Relaxed crystal structures

TaI5 (P-1), relaxed in rev-vdW-DF2:
{"group": "P-1", "cell": {"a": 7.022, "b": 10.651, "c": 7.622, "alpha": 96.13, "beta": 116.34, "gamma": 109.11}, "sites": [["Ta", "2i", 0.116, 0.2221, 0.001], ["I", "2i", 0.2942, 0.0458, 0.2354], ["I", "2i", 0.5177, 0.4419, 0.2544], ["I", "2i", 0.1231, 0.663, 0.2545], ["I", "2i", 0.9337, 0.2501, 0.2454], ["I", "2i", 0.7235, 0.8504, 0.2391]]}

TaBr5 (C2/m), relaxed in rev-vdW-DF2:
{"group": "C2/m", "cell": {"a": 6.49, "b": 18.776, "c": 6.113, "beta": 88.34}, "sites": [["Ta", "4g", 0, 0.1103, 0], ["Br", "4i", 0.1565, 0, 0.2276], ["Br", "8j", 0.1674, 0.1924, 0.2457], ["Br", "8j", 0.6889, 0.0981, 0.2437]]}

Au2IBr (R3), relaxed in rev-vdW-DF2:
{"group": "R3", "cell": {"a": 7.97, "c": 21.201}, "sites": [["Au", "9b", 0.4176, 0.2119, 0], ["Au", "9b", 0.2085, 0.4179, 0.0013], ["I", "9b", 0.3513, 0.0047, 0.1042], ["Br", "9b", 0.6357, -0.0044, 0.9029]]}

Te8IBr (P1), relaxed in rev-vdW-DF2:
{"group": "P1", "cell": {"a": 4.446, "b": 4.301, "c": 21.011, "alpha": 85.02, "beta": 96.56, "gamma": 120.59}, "sites": [["Br", "1a", 0.253, 0.018, 0], ["Te", "1a", 0.1194, 0.3126, 0.0943], ["Te", "1a", 0.8997, 0.7022, 0.1847], ["Te", "1a", 0.4999, 0.9595, 0.2831], ["Te", "1a", 0.2695, 0.2212, 0.381], ["Te", "1a", 1.0242, 0.6167, 0.4754], ["Te", "1a", 0.6129, 0.8751, 0.5731], ["Te", "1a", 0.3682, 0.1354, 0.6712], ["Te", "1a", 1.0932, 0.527, 0.7625], ["I", "1a", 0.6201, 0.8134, 0.8672]]}

Te8IBr (P1), relaxed in rev-vdW-DF2:
{"group": "P1", "cell": {"a": 4.356, "b": 7.281, "c": 12.526, "alpha": 100.93, "beta": 98.96, "gamma": 107.28}, "sites": [["Br", "1a", 0.2485, 0.034, 0.0016], ["Te", "1a", 0.2678, 0.4557, 0.094], ["Te", "1a", 0.0245, 0.2626, 0.3358], ["Te", "1a", 0.7118, 0.5751, 0.3203], ["Te", "1a", 0.2555, -0.1892, 0.2345], ["Te", "1a", 0.5088, -0.0711, 0.5614], ["Te", "1a", 0.1227, 0.2519, 0.5622], ["Te", "1a", -0.123, 0.6723, 0.6317], ["Te", "1a", 0.381, 1.0168, 0.7868], ["I", "1a", 0.8937, 0.4538, 0.8719]]}

Se8IBr (P1), relaxed in rev-vdW-DF2:
{"group": "P1", "cell": {"a": 4.307, "b": 6.576, "c": 11.949, "alpha": 93.39, "beta": 110.08, "gamma": 106.08}, "sites": [["Br", "1a", 0.232, 0.005, 0], ["Se", "1a", 0.4264, 0.6714, 0.002], ["Se", "1a", 0.1569, 0.3644, 0.2348], ["Se", "1a", 0.626, 0.648, 0.2062], ["Se", "1a", 0.4303, 0.089, 0.2837], ["Se", "1a", 0.6056, 0.1128, 0.4997], ["Se", "1a", 0.3802, 0.5284, 0.5251], ["Se", "1a", 1.1402, 0.8246, 0.516], ["Se", "1a", -0.2326, 0.5942, 0.7298], ["I", "1a", 0.4973, 0.3008, 0.8376]]}

Se8IBr (P1), relaxed in rev-vdW-DF2:
{"group": "P1", "cell": {"a": 4.245, "b": 4.084, "c": 18.627, "alpha": 85.87, "beta": 96.34, "gamma": 121.31}, "sites": [["Br", "1a", 0.23, 0.007, 0], ["Se", "1a", 0.1, 0.2479, 0.1041], ["Se", "1a", 0.9167, 0.7333, 0.1916], ["Se", "1a", 0.4471, 0.9508, 0.2852], ["Se", "1a", 0.2424, 0.175, 0.3784], ["Se", "1a", 1.0299, 0.6582, 0.4702], ["Se", "1a", 0.5509, 0.8858, 0.5631], ["Se", "1a", 0.3308, 0.1045, 0.6565], ["Se", "1a", 0.0895, 0.5883, 0.7451], ["I", "1a", 0.5832, 0.8471, 0.858]]}

Se4IBr (P1), relaxed in rev-vdW-DF2:
{"group": "P1", "cell": {"a": 4.267, "b": 4.109, "c": 23.309, "alpha": 92.15, "beta": 91.2, "gamma": 121.1}, "sites": [["Br", "1a", 0.23, 0.007, 0], ["Se", "1a", 0.1209, 0.3143, 0.0814], ["Se", "1a", 0.9217, 0.841, 0.1518], ["Se", "1a", 0.4299, 0.0924, 0.226], ["Se", "1a", 0.21, 0.3555, 0.2995], ["Se", "1a", 0.9772, 0.8785, 0.3724], ["Se", "1a", 0.4756, 0.1383, 0.4463], ["Se", "1a", 1.2403, 0.3953, 0.5202], ["Se", "1a", 0.9851, 0.9201, 0.5899], ["I", "1a", 0.4681, 0.1893, 0.6815], ["I", "1a", 1.0906, 0.3124, 0.7897], ["Br", "1a", 0.8506, 0.402, 0.8859]]}

Se8IBr (P1), relaxed in r2SCAN+D4:
{"group": "P1", "cell": {"a": 4.821, "b": 4.254, "c": 17.963, "alpha": 88.16, "beta": 97.79, "gamma": 124.5}, "sites": [["Br", "1a", 0.23, 0.007, 0], ["Se", "1a", 0.0587, 0.1953, 0.0994], ["Se", "1a", 0.8909, 0.728, 0.186], ["Se", "1a", 0.3718, 0.94, 0.2812], ["Se", "1a", 0.2123, 0.1596, 0.3758], ["Se", "1a", 0.0224, 0.686, 0.4664], ["Se", "1a", 0.4977, 0.9098, 0.561], ["Se", "1a", 0.3245, 0.1227, 0.6557], ["Se", "1a", 0.1125, 0.6525, 0.743], ["I", "1a", 0.593, 0.8664, 0.8543]]}
